Relaxed surfaces of Sm6MoO12 (R-3)

Miller indices refer to the conventional cell with roughly a = 10.0 Å, c = 9.6 Å. A slab's termination, or an adsorbate's site, needn't be the most stable one. Unless it was free, the lattice is the bulk crystal's, which may come from another functional.

A (0001) slab (3 Mo, 36 O and 18 Sm atoms), relaxed in r2SCAN:
57
Lattice="9.9794 0 0 4.9897 8.6424 0 0 0 23.9346" pbc="T T F"
O 1.609 0.377 7.873
O 8.848 1.205 7.873
O 4.512 7.06 7.873
O 11.232 4.199 8.139
O 8 5.458 8.139
O 10.706 7.628 8.139
Sm 9.146 3.582 8.635
Sm 12.284 6.13 8.635
Sm 8.508 7.573 8.635
Mo 0 0 8.695
Sm 6.564 0.937 9.046
Sm 2.519 2.489 9.046
Sm 5.886 5.216 9.046
O 4.229 1.014 9.355
O 6.987 3.155 9.355
O 3.753 4.473 9.355
O 10.453 1.625 9.912
O 6.16 7.42 9.912
O 13.325 8.24 9.912
O 9.389 4.246 10.911
O 11.587 6.008 10.911
O 8.962 7.031 10.911
O 6.309 1.211 11.282
O 2.884 2.573 11.282
O 5.776 4.858 11.282
Sm 4.169 0.707 11.743
Sm 7.283 3.256 11.743
Sm 3.518 4.679 11.743
Mo 9.979 5.762 11.967
Sm 10.801 2.174 12.192
Sm 6.461 6.845 12.192
Sm 12.676 8.267 12.192
O 2.106 0.307 12.653
O 8.66 1.67 12.653
O 4.203 6.665 12.653
O 10.997 4.492 13.024
O 8.371 5.515 13.024
O 10.57 7.277 13.024
O 4.516 1.256 14.022
O 6.634 3.283 14.022
O 3.819 4.103 14.022
O 10.74 1.867 14.579
O 6.226 7.05 14.579
O 12.972 8.368 14.579
Sm 2.47 0.392 14.889
Sm 8.405 1.944 14.889
Sm 4.094 6.307 14.889
Mo 4.99 2.881 15.24
Sm 11.45 3.95 15.3
Sm 7.675 5.394 15.3
Sm 10.813 7.941 15.3
O 9.253 3.895 15.795
O 11.959 6.066 15.795
O 8.726 7.324 15.795
O 6.121 1.676 16.061
O 3.381 2.504 16.061
O 5.468 4.463 16.061

A (0001) slab with OH added as an adsorbate (1 H, 3 Mo, 37 O and 18 Sm atoms, net moment 1 μB), relaxed in r2SCAN with the first 29 atoms held:
59
Lattice="9.9794 0 0 4.9897 8.6424 0 0 0 23.9346" pbc="T T F"
O 1.609 0.377 6.623
O 8.848 1.205 6.623
O 4.512 7.06 6.623
O 11.232 4.199 6.889
O 8 5.458 6.889
O 10.706 7.628 6.889
Mo 0 0 7.445
Sm 9.146 3.582 7.385
Sm 12.284 6.13 7.385
Sm 8.508 7.573 7.385
Sm 6.564 0.937 7.796
Sm 2.519 2.489 7.796
Sm 5.886 5.216 7.796
O 4.229 1.014 8.105
O 6.987 3.155 8.105
O 3.753 4.473 8.105
O 10.453 1.625 8.662
O 6.16 7.42 8.662
O 13.325 8.24 8.662
O 9.389 4.246 9.661
O 11.587 6.008 9.661
O 8.962 7.031 9.661
O 6.309 1.211 10.032
O 2.884 2.573 10.032
O 5.776 4.858 10.032
Sm 4.169 0.707 10.493
Sm 7.283 3.256 10.493
Sm 3.518 4.679 10.493
Mo 9.979 5.762 10.717
Sm 10.784 2.201 10.899
Sm 6.521 6.834 10.895
Sm 12.641 8.224 10.915
O 2.061 0.315 11.404
O 4.241 6.711 11.402
O 8.658 1.614 11.506
O 11.064 4.538 11.737
O 10.493 7.308 11.74
O 8.405 5.428 11.764
O 4.452 1.225 12.817
O 6.542 3.283 12.765
O 3.833 4.22 12.815
O 10.87 2.06 13.189
O 6.357 6.911 13.176
O 12.791 8.279 13.277
Sm 2.266 0.325 13.697
Sm 4.241 6.46 13.667
Sm 8.659 1.787 13.788
Mo 5.037 2.976 14.009
Sm 11.574 4.008 13.973
Sm 7.729 5.323 14.047
Sm 10.601 8.192 13.984
O 11.96 6.273 14.43
O 9.334 3.842 14.541
O 8.678 7.309 14.589
O 6.113 1.734 14.85
O 3.4 2.611 14.806
O 5.526 4.537 14.86
O 0.05 0.062 14.952
H 0.061 0.025 15.913

A (0001) slab (3 Mo, 36 O and 18 Sm atoms), relaxed in HSE06+D4 with the first 29 atoms held:
57
Lattice="9.9794 0 0 4.9897 8.6424 0 0 0 23.9346" pbc="T T F"
O 1.609 0.377 6.623
O 8.848 1.205 6.623
O 4.512 7.06 6.623
O 11.232 4.199 6.889
O 8 5.458 6.889
O 10.706 7.628 6.889
Mo 0 0 7.445
Sm 9.146 3.582 7.385
Sm 12.284 6.13 7.385
Sm 8.508 7.573 7.385
Sm 6.564 0.937 7.796
Sm 2.519 2.489 7.796
Sm 5.886 5.216 7.796
O 4.229 1.014 8.105
O 6.987 3.155 8.105
O 3.753 4.473 8.105
O 10.453 1.625 8.662
O 6.16 7.42 8.662
O 13.325 8.24 8.662
O 9.389 4.246 9.661
O 11.587 6.008 9.661
O 8.962 7.031 9.661
O 6.309 1.211 10.032
O 2.884 2.573 10.032
O 5.776 4.858 10.032
Sm 4.169 0.707 10.493
Sm 7.283 3.256 10.493
Sm 3.518 4.679 10.493
Mo 9.979 5.762 10.717
Sm 10.802 2.169 10.918
Sm 6.457 6.845 10.918
Sm 12.679 8.27 10.918
O 2.104 0.302 11.38
O 8.666 1.671 11.38
O 4.2 6.669 11.38
O 10.979 4.5 11.754
O 8.387 5.527 11.754
O 10.572 7.258 11.754
O 4.509 1.257 12.744
O 6.636 3.276 12.744
O 3.824 4.109 12.744
O 10.748 1.87 13.3
O 6.225 7.042 13.3
O 12.965 8.373 13.3
Sm 2.469 0.388 13.599
Sm 8.409 1.944 13.599
Sm 4.092 6.31 13.599
Mo 4.99 2.881 13.956
Sm 11.445 3.954 14.004
Sm 7.681 5.396 14.004
Sm 10.812 7.935 14.004
O 9.25 3.896 14.49
O 11.96 6.062 14.49
O 8.729 7.326 14.49
O 6.103 1.685 14.761
O 3.397 2.515 14.761
O 5.469 4.443 14.761
